Relaxed surfaces of Ti6GaGe (P-6m2)

Miller indices refer to the conventional cell with roughly a = 5.7 Å, c = 4.6 Å. A slab's termination, or an adsorbate's site, needn't be the most stable one. Unless it was free, the lattice is the bulk crystal's, which may come from another functional.

A (0001) slab with S added as an adsorbate (Ga2Ge2STi12), relaxed in RPBE with the first 8 atoms held:
17
Lattice="5.75 0 0 -2.875 4.9796 0 0 0 21.6891" pbc="T T F"
Ga 0 0 6.026
Ti -1.388 2.519 6.198
Ti 1.388 2.519 6.198
Ti 0 4.922 6.198
Ti 1.413 0.816 8.43
Ti 4.337 0.816 8.43
Ge 0 3.32 8.43
Ti 2.875 3.348 8.43
Ga 0 0 10.812
Ti -1.418 2.502 10.781
Ti 1.418 2.502 10.783
Ti 0 4.959 10.78
Ge 0 3.32 13.007
Ti 1.415 0.808 13.156
Ti 4.337 0.81 13.154
Ti 2.877 3.346 13.158
S -0.002 0.003 14.911

A (0001) slab with S added as an adsorbate (Ga2Ge2STi12), relaxed in RPBE with the first 8 atoms held:
17
Lattice="5.75 0 0 -2.875 4.9796 0 0 0 21.6891" pbc="T T F"
Ge 0 3.32 5.993
Ti 1.406 0.812 6.191
Ti 4.344 0.812 6.191
Ti 2.875 3.356 6.191
Ga 0 0 8.43
Ti -1.404 2.509 8.43
Ti 1.404 2.509 8.43
Ti 0 4.941 8.43
Ti 1.431 0.827 10.786
Ti 4.318 0.827 10.785
Ge -0.001 3.32 10.797
Ti 2.874 3.327 10.786
Ga 5.749 0 13.021
Ti -1.409 2.503 13.129
Ti 1.41 2.505 13.129
Ti 0.002 4.947 13.128
S -0.003 3.322 14.887

A (0001) slab with S added as an adsorbate (Ga2Ge2STi12), relaxed in RPBE with the first 8 atoms held:
17
Lattice="5.75 0 0 -2.875 4.9796 0 0 0 21.6891" pbc="T T F"
Ge 0 3.32 5.993
Ti 1.406 0.812 6.191
Ti 4.344 0.812 6.191
Ti 2.875 3.356 6.191
Ga 0 0 8.43
Ti -1.404 2.509 8.43
Ti 1.404 2.509 8.43
Ti 0 4.941 8.43
Ti 1.435 0.828 10.803
Ti 4.315 0.828 10.803
Ge 0 3.32 10.791
Ti 2.875 3.323 10.803
Ga 0 0 13.003
Ti -1.399 2.512 13.108
Ti 1.399 2.512 13.108
Ti 0 4.935 13.108
S 2.875 1.66 14.823

A (20-21) slab with S added as an adsorbate (Ga4Ge4STi24), relaxed in RPBE with the first 16 atoms held:
33
Lattice="5.75 0 0 2.875 10.5658 0 0 0 21.6831" pbc="T T F"
Ge 2.875 5.304 6.122
Ti 1.437 0.088 6.212
Ti 4.313 0.088 6.212
Ti 5.75 5.488 6.182
Ti 1.417 3.003 6.54
Ti 4.333 3.003 6.54
Ti 2.875 8.094 6.45
Ga 5.75 8.254 6.466
Ge 2.875 1.272 8.308
Ti 5.75 1.286 8.333
Ti 4.337 6.549 8.296
Ti 7.163 6.549 8.296
Ti 2.875 4.091 8.64
Ga 5.75 4.109 8.674
Ti 4.346 9.401 8.691
Ti 7.154 9.401 8.691
Ti 1.451 2.446 10.472
Ti 4.3 2.446 10.472
Ti 2.875 7.829 10.552
Ge 5.75 7.758 10.552
Ga 5.75 0.039 10.881
Ti 4.353 5.331 10.913
Ti 7.146 5.331 10.914
Ti 5.75 10.555 10.89
Ge 5.75 3.593 12.665
Ti 2.875 3.751 12.689
Ti 4.341 8.851 12.759
Ti 7.159 8.852 12.76
Ti 1.428 1.252 13.033
Ti 4.322 1.252 13.033
Ti 5.749 6.368 13.007
Ga 2.874 6.545 13.049
S 2.876 10.251 14.306

A (20-21) slab with S added as an adsorbate (Ga4Ge4STi24), relaxed in RPBE with the first 16 atoms held:
33
Lattice="5.75 0 0 2.875 10.5658 0 0 0 21.6831" pbc="T T F"
Ga 2.875 6.54 6.11
Ti 1.423 1.196 6.209
Ti 4.327 1.196 6.209
Ti 5.75 6.356 6.208
Ge 5.75 3.586 6.489
Ti 2.875 3.698 6.515
Ti 4.355 8.83 6.542
Ti 7.145 8.83 6.542
Ga 0 0 8.313
Ti 4.346 5.292 8.296
Ti 7.154 5.292 8.296
Ti 5.75 10.548 8.347
Ti 1.413 2.439 8.691
Ti 4.337 2.439 8.691
Ti 2.875 7.742 8.654
Ge 5.75 7.729 8.679
Ti 4.307 9.391 10.49
Ti 7.193 9.391 10.49
Ti 2.875 4 10.577
Ga 5.75 4.083 10.565
Ge 2.875 1.231 10.869
Ti 5.75 1.28 10.899
Ti 4.339 6.518 10.908
Ti 7.161 6.518 10.908
Ga 5.75 8.248 12.698
Ti 1.43 2.987 12.763
Ti 4.32 2.987 12.763
Ti 2.875 8.056 12.752
Ti 1.439 0.047 13.036
Ti 4.311 0.047 13.036
Ge 2.875 5.305 13.039
Ti 5.75 5.483 13.025
S 2.875 1.605 14.335

A (20-21) slab with S added as an adsorbate (Ga4Ge4STi24), relaxed in RPBE with the first 16 atoms held:
33
Lattice="5.75 0 0 2.875 10.5658 0 0 0 21.6831" pbc="T T F"
Ge 2.875 5.304 6.122
Ti 1.437 0.088 6.212
Ti 4.313 0.088 6.212
Ti 5.75 5.488 6.182
Ti 1.417 3.003 6.54
Ti 4.333 3.003 6.54
Ti 2.875 8.094 6.45
Ga 5.75 8.254 6.466
Ge 2.875 1.272 8.308
Ti 5.75 1.286 8.333
Ti 4.337 6.549 8.296
Ti 7.163 6.549 8.296
Ti 2.875 4.091 8.64
Ga 5.75 4.109 8.674
Ti 4.346 9.401 8.691
Ti 7.154 9.401 8.691
Ti 1.477 2.448 10.522
Ti 4.319 2.455 10.454
Ti 2.867 7.837 10.544
Ge 5.744 7.752 10.536
Ti 5.754 10.531 10.793
Ti 7.11 5.339 10.901
Ti 4.301 5.359 10.912
Ga 5.734 0.043 10.985
Ge 5.677 3.617 12.671
Ti 2.755 3.828 12.726
Ti 4.379 8.915 12.748
Ti 7.121 8.898 12.771
Ti 4.058 1.261 12.955
Ti 5.725 6.406 12.984
Ti 1.304 1.311 13.113
Ga 2.853 6.624 13.07
S 5.654 10.29 14.388
